Relaxed crystal structures

Lu4RhI5 (C2/m), relaxed in r2SCAN+rVV10:
{"group": "C2/m", "cell": {"a": 19.104, "b": 4.007, "c": 8.605, "beta": 102.71}, "sites": [["Lu", "4i", 0.1423, 0, 0.074], ["Lu", "4i", 0.4984, 0, 0.7993], ["Rh", "2a", 0, 0, 0], ["I", "2c", 0, 0, 0.5], ["I", "4i", 0.3208, 0, 0.1717], ["I", "4i", 0.3298, 0, 0.651]]}

Lu2MgRh (Fm-3m), relaxed in r2SCAN+rVV10:
{"group": "Fm-3m", "cell": {"a": 6.931}, "sites": [["Lu", "8c", 0.25, 0.25, 0.25], ["Mg", "4a", 0, 0, 0], ["Rh", "4b", 0.5, 0.5, 0.5]]}

LuRh2 (Fd-3m), relaxed in r2SCAN+rVV10:
{"group": "Fd-3m", "origin": 2, "cell": {"a": 7.387}, "sites": [["Lu", "8a", 0.125, 0.125, 0.125], ["Rh", "16d", 0.5, 0.5, 0.5]]}

CaLuRh4 (F-43m), relaxed in PBEsol:
{"group": "F-43m", "cell": {"a": 7.405}, "sites": [["Lu", "4a", 0, 0, 0], ["Ca", "4c", 0.25, 0.25, 0.25], ["Rh", "16e", 0.6251, 0.6251, 0.6251]]}

Lu2Rh3Pt (R-3m), relaxed in PBEsol:
{"group": "R-3m", "cell": {"a": 5.229, "c": 12.876}, "sites": [["Lu", "6c", 0, 0, 0.3759], ["Pt", "3a", 0, 0, 0], ["Rh", "9d", 0.5, 0, 0.5]]}

LuRh2In (Fm-3m), relaxed in r2SCAN+rVV10:
{"group": "Fm-3m", "cell": {"a": 6.49}, "sites": [["Lu", "4a", 0, 0, 0], ["In", "4b", 0.5, 0.5, 0.5], ["Rh", "8c", 0.25, 0.25, 0.25]]}

LuRh3 (Pm-3m), relaxed in r2SCAN+rVV10:
{"group": "Pm-3m", "cell": {"a": 3.957}, "sites": [["Lu", "1a", 0, 0, 0], ["Rh", "3c", 0, 0.5, 0.5]]}

LuThRh6 (Fm-3m), relaxed in PBEsol:
{"group": "Fm-3m", "cell": {"a": 8.018}, "sites": [["Lu", "4a", 0, 0, 0], ["Th", "4b", 0.5, 0.5, 0.5], ["Rh", "24d", 0, 0.25, 0.25]]}

LiLuRh2 (Fm-3m), relaxed in PBEsol:
{"group": "Fm-3m", "cell": {"a": 6.248}, "sites": [["Lu", "4a", 0, 0, 0], ["Li", "4b", 0.5, 0.5, 0.5], ["Rh", "8c", 0.25, 0.25, 0.25]]}

LuMgRh2 (Fm-3m), relaxed in r2SCAN+rVV10:
{"group": "Fm-3m", "cell": {"a": 6.413}, "sites": [["Lu", "4a", 0, 0, 0], ["Mg", "4b", 0.5, 0.5, 0.5], ["Rh", "8c", 0.25, 0.25, 0.25]]}

LuYRh4 (F-43m), relaxed in r2SCAN+rVV10:
{"group": "F-43m", "cell": {"a": 7.43}, "sites": [["Lu", "4a", 0, 0, 0], ["Y", "4c", 0.25, 0.25, 0.25], ["Rh", "16e", 0.6252, 0.6252, 0.6252]]}
